Relaxed structures: I4/mcm CuAl2(110) on P63/mmc PtSn(10-10)

7 cells of CuAl2(110) on 6 of PtSn(10-10), with [1-10] along [1-210]; the film is strained by −2.2% and −2.5% in the plane and +1.9% along its normal. The learned potential PET-MAD placed the film on the substrate, for up to three pairs of terminations. DFT then relaxed up to 6 Å on each side of the interface, with the rest of the substrate held and the rest of the film rigid, and the same atoms of each slab alone.

The interface (84 Al, 42 Cu, 48 Pt and 48 Sn atoms), relaxed in r2SCAN+rVV10:
222
Lattice="-8.2561 0 0 -4.1281 -16.3988 0 0 0 40.32" pbc="T T F"
Sn -8.258 -15.029 7.242
Sn -4.129 -15.029 7.242
Sn -8.258 -9.563 7.242
Sn -4.129 -9.563 7.242
Sn -8.258 -4.096 7.242
Sn -4.129 -4.096 7.242
Pt -10.324 -13.642 8.299
Pt -6.196 -13.642 8.299
Pt -10.324 -10.947 8.302
Pt -6.196 -10.947 8.302
Pt -6.196 -8.176 8.299
Pt -2.067 -8.176 8.299
Pt -6.196 -5.481 8.302
Pt -2.068 -5.481 8.302
Pt -6.196 -2.71 8.299
Pt -2.067 -2.71 8.299
Pt -6.196 -0.015 8.302
Pt -2.068 -0.015 8.302
Sn -8.257 -12.298 9.436
Sn -4.129 -12.298 9.436
Sn -8.257 -6.832 9.436
Sn -4.129 -6.832 9.436
Sn -8.257 -1.365 9.436
Sn -4.129 -1.365 9.436
Sn -10.318 -15.029 10.634
Sn -6.19 -15.029 10.634
Sn -10.318 -9.563 10.634
Sn -6.19 -9.563 10.634
Sn -6.19 -4.097 10.634
Sn -2.062 -4.097 10.634
Pt -8.257 -13.665 11.815
Pt -4.129 -13.665 11.815
Pt -8.258 -10.933 11.813
Pt -4.13 -10.933 11.813
Pt -8.257 -8.198 11.815
Pt -4.129 -8.198 11.815
Pt -8.258 -5.467 11.813
Pt -4.13 -5.467 11.813
Pt -8.257 -2.732 11.815
Pt -4.129 -2.732 11.815
Pt -4.13 -0.001 11.813
Pt -0.002 -0.001 11.813
Sn -10.32 -12.299 12.989
Sn -6.192 -12.299 12.989
Sn -6.192 -6.833 12.989
Sn -2.064 -6.833 12.989
Sn -6.192 -1.367 12.989
Sn -2.064 -1.367 12.989
Sn -8.256 -15.032 14.18
Sn -4.128 -15.032 14.18
Sn -8.256 -9.566 14.18
Sn -4.128 -9.566 14.18
Sn -8.256 -4.1 14.18
Sn -4.128 -4.1 14.18
Pt -10.3 -16.395 15.36
Pt -6.213 -16.395 15.36
Pt -10.298 -13.67 15.359
Pt -6.213 -13.67 15.359
Pt -10.304 -10.928 15.355
Pt -6.209 -10.93 15.357
Pt -10.314 -8.2 15.369
Pt -6.197 -8.199 15.37
Pt -6.188 -5.467 15.369
Pt -2.07 -5.466 15.369
Pt -6.176 -2.736 15.357
Pt -2.079 -2.737 15.356
Sn -4.128 -12.312 16.451
Sn -8.257 -1.353 16.455
Sn -8.257 -12.305 16.581
Sn -8.257 -6.816 16.556
Sn -4.127 -6.85 16.554
Sn -4.127 -1.36 16.579
Sn -10.287 -9.565 17.749
Sn -2.094 -4.101 17.749
Sn -10.255 -15.032 17.753
Sn -6.256 -15.033 17.753
Sn -6.225 -9.566 17.75
Sn -6.16 -4.1 17.75
Pt -4.128 -16.363 18.823
Pt -4.127 -13.7 18.818
Pt -4.127 -10.939 18.814
Pt -8.255 -2.726 18.82
Pt -8.259 -10.929 18.904
Pt -4.128 -8.263 18.915
Pt -8.256 -5.405 18.914
Pt -4.124 -2.737 18.897
Pt -8.259 -16.396 19.003
Pt -8.252 -13.668 19.003
Pt -8.255 -8.205 18.966
Pt -4.128 -5.461 18.963
Sn -10.406 -12.323 19.929
Sn -6.104 -12.317 19.928
Sn -6.189 -6.834 19.924
Sn -2.065 -6.835 19.925
Sn -6.275 -1.346 19.928
Sn -1.98 -1.341 19.929
Al -4.127 -15.021 21.081
Al -4.123 -10.056 21.185
Al -8.258 -3.574 21.2
Al -8.255 -8.121 21.563
Al -4.127 -5.503 21.553
Al -8.254 -12.706 21.664
Al -4.128 -0.918 21.666
Cu -10.39 -16.187 22.276
Cu -6.12 -16.184 22.277
Cu -10.39 -13.845 22.277
Cu -6.119 -13.842 22.276
Cu -10.369 -11.462 22.367
Cu -6.135 -11.459 22.367
Cu -10.356 -9.145 22.413
Cu -6.151 -9.144 22.41
Cu -6.227 -4.483 22.417
Cu -2.028 -4.482 22.42
Cu -6.244 -2.169 22.374
Cu -2.014 -2.166 22.374
Cu -6.189 -6.812 22.465
Cu -2.063 -6.813 22.466
Al -8.255 -15.012 23.052
Al -4.125 -12.661 23.121
Al -8.253 -10.355 23.113
Al -4.128 -3.273 23.117
Al -8.256 -0.968 23.123
Al -4.126 -7.957 23.165
Al -8.255 -5.671 23.165
Al -11.045 -15.013 24.456
Al -5.464 -15.011 24.455
Al -9.586 -12.678 24.477
Al -6.921 -12.667 24.478
Al -5.457 -10.339 24.526
Al -2.796 -10.34 24.526
Al -6.924 -3.286 24.53
Al -1.328 -3.285 24.53
Al -5.459 -0.959 24.48
Al -2.795 -0.949 24.48
Al -9.577 -7.98 24.552
Al -6.929 -7.977 24.551
Al -5.452 -5.651 24.553
Al -2.804 -5.647 24.555
Al -8.254 -15.012 25.788
Al -8.255 -10.333 25.836
Al -4.126 -3.292 25.84
Al -4.127 -12.667 25.858
Al -4.126 -7.977 25.885
Al -8.254 -5.648 25.885
Al -8.254 -0.958 25.86
Cu -10.316 -16.18 26.656
Cu -6.194 -16.178 26.659
Cu -10.314 -13.846 26.659
Cu -6.194 -13.844 26.656
Cu -10.314 -11.507 26.68
Cu -6.196 -11.505 26.683
Cu -10.316 -9.162 26.685
Cu -6.192 -9.161 26.683
Cu -6.19 -6.813 26.709
Cu -2.062 -6.813 26.707
Cu -6.189 -4.465 26.685
Cu -2.064 -4.464 26.686
Cu -6.184 -2.12 26.685
Cu -2.067 -2.118 26.682
Al -4.126 -15.011 27.52
Al -8.254 -12.669 27.52
Al -4.126 -10.326 27.52
Al -8.254 -7.984 27.52
Al -4.126 -5.641 27.52
Al -8.254 -3.298 27.52
Al -4.126 -0.955 27.52
Al -9.578 -15.014 28.842
Al -6.928 -15.014 28.841
Al -11.056 -12.672 28.841
Al -5.45 -12.672 28.842
Al -9.578 -10.329 28.842
Al -6.928 -10.329 28.841
Al -5.45 -7.986 28.842
Al -2.8 -7.986 28.841
Al -9.578 -5.644 28.842
Al -6.928 -5.644 28.841
Al -5.45 -3.301 28.842
Al -2.8 -3.301 28.841
Al -6.928 -0.958 28.841
Al -1.322 -0.958 28.842
Al -4.131 -15.02 30.226
Al -8.259 -12.677 30.226
Al -4.131 -10.335 30.226
Al -8.259 -7.992 30.226
Al -4.131 -5.649 30.226
Al -8.259 -3.306 30.226
Al -4.131 -0.964 30.226
Cu -10.322 -16.187 30.97
Cu -6.197 -16.189 30.972
Cu -10.325 -13.846 30.972
Cu -6.194 -13.845 30.97
Cu -10.322 -11.502 30.97
Cu -6.197 -11.503 30.972
Cu -10.325 -9.16 30.972
Cu -6.194 -9.159 30.97
Cu -6.197 -6.818 30.972
Cu -2.065 -6.816 30.97
Cu -6.193 -4.474 30.97
Cu -2.069 -4.475 30.972
Cu -6.197 -2.132 30.972
Cu -2.065 -2.131 30.97
Al -8.259 -15.016 31.943
Al -4.131 -12.674 31.943
Al -8.259 -10.331 31.943
Al -4.131 -7.988 31.943
Al -8.259 -5.646 31.943
Al -4.131 -3.303 31.943
Al -8.259 -0.96 31.943
Al -5.487 -15.018 33.148
Al -9.615 -12.675 33.148
Al -5.487 -10.332 33.148
Al -9.615 -7.989 33.148
Al -5.487 -5.647 33.148
Al -1.359 -3.304 33.148
Al -5.487 -0.961 33.148
Al -11.031 -15.021 33.152
Al -6.903 -12.678 33.152
Al -2.775 -10.335 33.152
Al -6.903 -7.992 33.152
Al -2.775 -5.65 33.152
Al -6.903 -3.307 33.152
Al -2.775 -0.964 33.152

The strained slab of I4/mcm CuAl2(110) alone (84 Al and 42 Cu atoms), relaxed in r2SCAN+rVV10:
126
Lattice="-8.2561 0 0 -4.1281 -16.3988 0 0 0 25.6" pbc="T T F"
Al -4.122 -15.007 7.021
Al -8.251 -12.665 7.021
Al -4.122 -10.322 7.021
Al -8.251 -7.979 7.021
Al -4.122 -5.637 7.021
Al -8.251 -3.294 7.021
Al -4.122 -0.951 7.021
Cu -10.315 -16.179 7.624
Cu -6.186 -16.179 7.624
Cu -10.315 -13.836 7.624
Cu -6.187 -13.836 7.624
Cu -10.315 -11.493 7.624
Cu -6.186 -11.493 7.624
Cu -10.315 -9.151 7.624
Cu -6.187 -9.151 7.624
Cu -6.186 -6.808 7.624
Cu -2.058 -6.808 7.624
Cu -6.187 -4.465 7.624
Cu -2.058 -4.465 7.624
Cu -6.186 -2.123 7.624
Cu -2.058 -2.123 7.624
Al -8.251 -15.007 8.409
Al -4.122 -12.665 8.409
Al -8.251 -10.322 8.409
Al -4.122 -7.979 8.409
Al -8.251 -5.637 8.409
Al -4.122 -3.294 8.409
Al -8.251 -0.951 8.409
Al -11.043 -15.005 9.771
Al -5.459 -15.008 9.772
Al -9.587 -12.665 9.772
Al -6.915 -12.662 9.771
Al -5.459 -10.322 9.772
Al -2.786 -10.319 9.771
Al -9.587 -7.979 9.772
Al -6.914 -7.976 9.771
Al -5.459 -5.637 9.772
Al -2.786 -5.634 9.771
Al -6.914 -3.291 9.771
Al -1.331 -3.294 9.772
Al -5.459 -0.951 9.772
Al -2.786 -0.948 9.771
Al -8.251 -15.005 11.125
Al -4.123 -12.662 11.125
Al -8.251 -10.319 11.126
Al -4.123 -7.976 11.126
Al -8.251 -5.634 11.126
Al -4.123 -3.291 11.126
Al -8.251 -0.948 11.125
Cu -10.316 -16.176 11.938
Cu -6.187 -16.176 11.941
Cu -10.315 -13.833 11.941
Cu -6.188 -13.833 11.938
Cu -10.316 -11.491 11.938
Cu -6.187 -11.491 11.941
Cu -10.315 -9.148 11.941
Cu -6.188 -9.148 11.938
Cu -6.187 -6.805 11.941
Cu -2.06 -6.805 11.938
Cu -6.188 -4.463 11.938
Cu -2.059 -4.463 11.941
Cu -6.187 -2.12 11.941
Cu -2.06 -2.12 11.938
Al -4.123 -15.003 12.779
Al -8.252 -12.661 12.779
Al -4.123 -10.318 12.779
Al -8.252 -7.975 12.779
Al -4.123 -5.633 12.779
Al -8.252 -3.29 12.779
Al -4.123 -0.947 12.779
Al -9.575 -15.006 14.101
Al -6.926 -15.006 14.099
Al -11.054 -12.664 14.099
Al -5.447 -12.664 14.101
Al -9.575 -10.321 14.101
Al -6.926 -10.321 14.099
Al -5.447 -7.978 14.101
Al -2.797 -7.978 14.099
Al -9.575 -5.636 14.101
Al -6.926 -5.636 14.099
Al -5.447 -3.293 14.101
Al -2.797 -3.293 14.099
Al -6.926 -0.95 14.099
Al -1.319 -0.95 14.101
Al -4.128 -15.012 15.485
Al -8.257 -12.669 15.485
Al -4.128 -10.326 15.485
Al -8.257 -7.984 15.485
Al -4.128 -5.641 15.485
Al -8.257 -3.298 15.485
Al -4.128 -0.956 15.485
Cu -10.319 -16.179 16.229
Cu -6.194 -16.18 16.231
Cu -10.322 -13.838 16.231
Cu -6.191 -13.836 16.229
Cu -10.319 -11.494 16.229
Cu -6.194 -11.495 16.231
Cu -10.322 -9.152 16.231
Cu -6.191 -9.151 16.229
Cu -6.194 -6.81 16.231
Cu -2.063 -6.808 16.229
Cu -6.191 -4.466 16.229
Cu -2.066 -4.467 16.231
Cu -6.194 -2.124 16.231
Cu -2.063 -2.123 16.229
Al -8.256 -15.008 17.202
Al -4.128 -12.666 17.202
Al -8.256 -10.323 17.202
Al -4.128 -7.98 17.202
Al -8.256 -5.638 17.202
Al -4.128 -3.295 17.202
Al -8.256 -0.952 17.202
Al -11.028 -15.012 18.411
Al -5.485 -15.009 18.407
Al -9.613 -12.667 18.407
Al -6.9 -12.67 18.411
Al -5.485 -10.324 18.407
Al -2.772 -10.327 18.411
Al -9.613 -7.981 18.407
Al -6.9 -7.984 18.411
Al -5.485 -5.639 18.407
Al -2.772 -5.642 18.411
Al -6.9 -3.299 18.411
Al -1.356 -3.296 18.407
Al -5.485 -0.953 18.407
Al -2.772 -0.956 18.411

The interface (84 Al, 42 Cu, 48 Pt and 48 Sn atoms), relaxed in r2SCAN+rVV10:
222
Lattice="-8.2561 0 0 -4.1281 -16.3988 0 0 0 40.32" pbc="T T F"
Sn -8.258 -15.029 7.428
Sn -4.129 -15.029 7.428
Sn -8.258 -9.563 7.428
Sn -4.129 -9.563 7.428
Sn -8.258 -4.096 7.428
Sn -4.129 -4.096 7.428
Pt -10.324 -13.642 8.485
Pt -6.196 -13.642 8.485
Pt -10.324 -10.947 8.488
Pt -6.196 -10.947 8.488
Pt -6.196 -8.176 8.485
Pt -2.067 -8.176 8.485
Pt -6.196 -5.481 8.488
Pt -2.068 -5.481 8.488
Pt -6.196 -2.71 8.485
Pt -2.067 -2.71 8.485
Pt -6.196 -0.015 8.488
Pt -2.068 -0.015 8.488
Sn -8.257 -12.298 9.622
Sn -4.129 -12.298 9.622
Sn -8.257 -6.832 9.622
Sn -4.129 -6.832 9.622
Sn -8.257 -1.365 9.622
Sn -4.129 -1.365 9.622
Sn -10.318 -15.029 10.82
Sn -6.19 -15.029 10.82
Sn -10.318 -9.563 10.82
Sn -6.19 -9.563 10.82
Sn -6.19 -4.097 10.82
Sn -2.062 -4.097 10.82
Pt -8.257 -13.665 12.001
Pt -4.129 -13.665 12.001
Pt -8.258 -10.933 11.999
Pt -4.13 -10.933 11.999
Pt -8.257 -8.198 12.001
Pt -4.129 -8.198 12.001
Pt -8.258 -5.467 11.999
Pt -4.13 -5.467 11.999
Pt -8.257 -2.732 12.001
Pt -4.129 -2.732 12.001
Pt -4.13 -0.001 11.999
Pt -0.002 -0.001 11.999
Sn -10.32 -12.299 13.175
Sn -6.192 -12.299 13.175
Sn -6.192 -6.833 13.175
Sn -2.064 -6.833 13.175
Sn -6.192 -1.367 13.175
Sn -2.064 -1.367 13.175
Sn -8.256 -15.032 14.367
Sn -4.128 -15.032 14.367
Sn -8.256 -9.566 14.367
Sn -4.128 -9.566 14.367
Sn -8.256 -4.1 14.367
Sn -4.128 -4.1 14.367
Pt -6.171 -13.671 15.521
Pt -6.175 -10.928 15.523
Pt -6.201 -5.472 15.517
Pt -2.068 -2.728 15.516
Pt -10.337 -13.67 15.57
Pt -10.335 -10.927 15.569
Pt -6.182 -8.194 15.566
Pt -2.072 -8.197 15.554
Pt -2.059 -5.475 15.553
Pt -6.187 -2.724 15.552
Pt -6.205 -0.001 15.554
Pt -2.06 -0.006 15.566
Sn -8.229 -12.302 16.645
Sn -4.152 -12.296 16.779
Sn -8.254 -6.883 16.801
Sn -4.135 -6.847 16.797
Sn -8.263 -1.349 16.796
Sn -4.127 -1.319 16.801
Sn -10.349 -15.099 17.949
Sn -6.13 -15.077 17.907
Sn -10.353 -9.499 17.948
Sn -6.126 -9.521 17.908
Sn -6.214 -4.085 17.852
Sn -2.091 -4.113 17.853
Pt -8.163 -13.731 18.996
Pt -8.163 -10.865 18.99
Pt -8.12 -5.44 19.124
Pt -4.319 -5.434 19.144
Pt -8.448 -2.764 19.138
Pt -3.991 -2.756 19.132
Pt -4.198 -13.684 19.268
Pt -4.194 -10.912 19.274
Pt -12.27 -16.356 19.404
Pt -8.437 -16.358 19.437
Pt -8.437 -8.239 19.429
Pt -4.015 -8.238 19.406
Sn -10.241 -12.298 19.59
Sn -2.09 -6.36 20.047
Sn -6.221 -1.839 20.049
Sn -6.224 -7.074 20.144
Sn -2.092 -1.123 20.145
Sn -6.298 -12.296 20.211
Al -7.661 -14.653 21.438
Al -7.665 -9.939 21.432
Al -4.954 -14.732 21.518
Al -4.958 -9.866 21.522
Al -3.677 -12.296 21.658
Al -7.598 -5.198 21.703
Al -4.879 -5.199 21.72
Al -8.998 -2.997 21.715
Al -3.461 -3.002 21.709
Al -9.012 -7.771 21.905
Al -3.452 -7.761 21.893
Al -7.585 -0.439 21.89
Al -4.887 -0.426 21.908
Al -9.148 -12.299 21.995
Al -2.105 -5.272 22.851
Al -6.23 -2.927 22.852
Al -6.275 -12.298 22.991
Al -6.239 -7.641 22.965
Al -2.11 -0.555 22.966
Al -10.358 -14.666 23.059
Al -10.359 -9.931 23.058
Cu -4.183 -13.475 23.785
Cu -4.187 -11.123 23.786
Cu -8.296 -6.435 23.848
Cu -4.17 -6.435 23.847
Cu -8.296 -1.763 23.85
Cu -4.165 -1.763 23.846
Cu -4.215 -15.798 23.927
Cu -8.287 -13.486 23.888
Cu -8.289 -11.109 23.888
Cu -4.22 -8.8 23.925
Cu -8.293 -4.1 23.88
Cu -4.165 -4.098 23.879
Cu -8.246 -15.805 23.954
Cu -8.248 -8.79 23.955
Al -6.224 -14.601 24.688
Al -10.387 -12.297 24.69
Al -6.227 -9.998 24.689
Al -2.109 -7.576 24.688
Al -6.229 -5.297 24.684
Al -2.103 -2.902 24.685
Al -6.229 -0.624 24.688
Al -9.049 -14.65 26.048
Al -11.692 -14.638 26.027
Al -4.887 -12.297 26.01
Al -3.441 -9.952 26.025
Al -9.054 -9.95 26.049
Al -4.909 -7.603 26.046
Al -9.038 -5.265 26.035
Al -3.426 -5.267 26.03
Al -7.555 -2.931 26.035
Al -4.91 -2.932 26.03
Al -0.781 -0.592 26.048
Al -7.562 -12.299 26.054
Al -7.554 -7.6 26.058
Al -3.425 -0.598 26.056
Al -6.233 -14.641 27.39
Al -10.361 -12.298 27.39
Al -6.233 -9.955 27.39
Al -2.105 -7.613 27.39
Al -6.233 -5.27 27.39
Al -2.105 -2.927 27.39
Al -6.233 -0.585 27.39
Cu -8.299 -15.811 28.205
Cu -4.17 -15.811 28.205
Cu -8.298 -13.468 28.205
Cu -4.171 -13.468 28.205
Cu -8.299 -11.126 28.205
Cu -4.17 -11.125 28.205
Cu -8.298 -8.783 28.205
Cu -4.171 -8.783 28.205
Cu -8.299 -6.44 28.205
Cu -4.17 -6.44 28.205
Cu -8.298 -4.097 28.205
Cu -4.171 -4.098 28.205
Cu -8.299 -1.755 28.205
Cu -4.17 -1.754 28.205
Al -10.361 -14.639 29.003
Al -6.233 -12.296 29.003
Al -10.361 -9.954 29.003
Al -6.233 -7.611 29.003
Al -2.105 -5.268 29.003
Al -6.233 -2.926 29.003
Al -2.105 -0.583 29.003
Al -7.574 -14.645 30.339
Al -4.892 -14.644 30.338
Al -9.02 -12.302 30.338
Al -3.446 -12.302 30.339
Al -7.575 -9.959 30.339
Al -4.892 -9.959 30.338
Al -9.02 -7.616 30.338
Al -3.446 -7.617 30.339
Al -7.574 -5.274 30.339
Al -4.892 -5.274 30.338
Al -3.446 -2.931 30.339
Al -0.764 -2.931 30.338
Al -7.574 -0.588 30.339
Al -4.892 -0.588 30.338
Al -10.359 -14.648 31.707
Al -6.231 -12.306 31.707
Al -10.359 -9.963 31.707
Al -6.231 -7.62 31.707
Al -2.103 -5.278 31.707
Al -6.23 -2.935 31.707
Al -2.103 -0.592 31.707
Cu -8.295 -15.82 32.471
Cu -4.168 -15.82 32.473
Cu -8.296 -13.478 32.473
Cu -4.167 -13.478 32.471
Cu -8.295 -11.135 32.471
Cu -4.168 -11.135 32.473
Cu -8.296 -8.792 32.473
Cu -4.167 -8.792 32.471
Cu -8.295 -6.45 32.471
Cu -4.168 -6.449 32.473
Cu -8.296 -4.107 32.473
Cu -4.167 -4.107 32.471
Cu -8.295 -1.764 32.471
Cu -4.168 -1.764 32.473
Al -6.231 -14.649 32.981
Al -10.358 -12.307 32.981
Al -6.231 -9.964 32.981
Al -2.102 -7.621 32.981
Al -6.231 -5.279 32.981
Al -2.102 -2.936 32.981
Al -6.231 -0.593 32.981

The strained slab of I4/mcm CuAl2(110) alone (84 Al and 42 Cu atoms), relaxed in r2SCAN+rVV10:
126
Lattice="-8.2561 0 0 -4.1281 -16.3988 0 0 0 25.6" pbc="T T F"
Al -7.581 -14.636 7.147
Al -4.871 -14.638 7.147
Al -9 -12.296 7.147
Al -3.453 -12.293 7.147
Al -7.581 -9.95 7.147
Al -4.872 -9.953 7.147
Al -9 -7.61 7.147
Al -3.453 -7.608 7.147
Al -7.581 -5.265 7.147
Al -4.872 -5.267 7.147
Al -3.453 -2.923 7.147
Al -0.743 -2.925 7.147
Al -7.581 -0.58 7.147
Al -4.872 -0.582 7.147
Al -10.355 -14.637 8.298
Al -6.226 -12.294 8.297
Al -10.355 -9.951 8.298
Al -6.226 -7.609 8.297
Al -2.098 -5.266 8.297
Al -6.227 -2.923 8.297
Al -2.098 -0.581 8.297
Cu -8.291 -15.808 9.334
Cu -4.162 -15.808 9.337
Cu -8.29 -13.465 9.338
Cu -4.163 -13.465 9.334
Cu -8.291 -11.123 9.334
Cu -4.162 -11.123 9.337
Cu -8.29 -8.78 9.338
Cu -4.163 -8.78 9.334
Cu -8.291 -6.437 9.334
Cu -4.162 -6.437 9.337
Cu -8.29 -4.095 9.338
Cu -4.163 -4.095 9.334
Cu -8.291 -1.752 9.334
Cu -4.162 -1.752 9.337
Al -6.226 -14.637 10.064
Al -10.354 -12.294 10.064
Al -6.226 -9.952 10.064
Al -2.098 -7.609 10.064
Al -6.226 -5.266 10.064
Al -2.098 -2.923 10.064
Al -6.226 -0.581 10.064
Al -11.673 -14.636 11.481
Al -9.035 -14.635 11.481
Al -7.545 -12.293 11.481
Al -4.907 -12.292 11.481
Al -3.417 -9.95 11.481
Al -9.035 -9.95 11.481
Al -7.545 -7.608 11.481
Al -4.907 -7.607 11.481
Al -9.035 -5.264 11.481
Al -3.417 -5.265 11.481
Al -7.545 -2.922 11.481
Al -4.907 -2.921 11.481
Al -3.417 -0.58 11.481
Al -0.779 -0.579 11.481
Al -6.225 -14.635 12.821
Al -10.353 -12.293 12.821
Al -6.225 -9.95 12.821
Al -2.097 -7.607 12.821
Al -6.225 -5.265 12.821
Al -2.097 -2.922 12.821
Al -6.225 -0.579 12.821
Cu -8.291 -15.806 13.636
Cu -4.162 -15.805 13.636
Cu -8.29 -13.463 13.636
Cu -4.163 -13.463 13.636
Cu -8.291 -11.12 13.636
Cu -4.162 -11.12 13.636
Cu -8.29 -8.777 13.636
Cu -4.163 -8.777 13.636
Cu -8.291 -6.435 13.636
Cu -4.162 -6.434 13.636
Cu -8.29 -4.092 13.636
Cu -4.163 -4.092 13.636
Cu -8.291 -1.749 13.636
Cu -4.162 -1.749 13.636
Al -10.353 -14.633 14.434
Al -6.225 -12.291 14.434
Al -10.353 -9.948 14.434
Al -6.225 -7.606 14.434
Al -2.097 -5.263 14.434
Al -6.225 -2.92 14.434
Al -2.097 -0.577 14.434
Al -7.567 -14.639 15.77
Al -4.884 -14.639 15.769
Al -9.012 -12.296 15.769
Al -3.439 -12.296 15.77
Al -7.567 -9.954 15.77
Al -4.884 -9.954 15.769
Al -9.012 -7.611 15.769
Al -3.439 -7.611 15.77
Al -7.567 -5.268 15.77
Al -4.884 -5.268 15.769
Al -3.439 -2.926 15.77
Al -0.756 -2.925 15.769
Al -7.567 -0.583 15.77
Al -4.884 -0.583 15.769
Al -10.351 -14.643 17.137
Al -6.223 -12.3 17.137
Al -10.351 -9.958 17.137
Al -6.223 -7.615 17.137
Al -2.095 -5.272 17.137
Al -6.223 -2.929 17.137
Al -2.095 -0.587 17.137
Cu -8.287 -15.815 17.901
Cu -4.16 -15.815 17.903
Cu -8.288 -13.472 17.903
Cu -4.159 -13.472 17.901
Cu -8.287 -11.13 17.901
Cu -4.16 -11.129 17.903
Cu -8.288 -8.787 17.903
Cu -4.159 -8.787 17.901
Cu -8.287 -6.444 17.901
Cu -4.16 -6.444 17.903
Cu -8.288 -4.101 17.903
Cu -4.159 -4.101 17.901
Cu -8.287 -1.759 17.901
Cu -4.16 -1.759 17.903
Al -6.223 -14.644 18.412
Al -10.351 -12.301 18.412
Al -6.223 -9.959 18.412
Al -2.095 -7.616 18.412
Al -6.223 -5.273 18.412
Al -2.095 -2.93 18.412
Al -6.223 -0.588 18.412
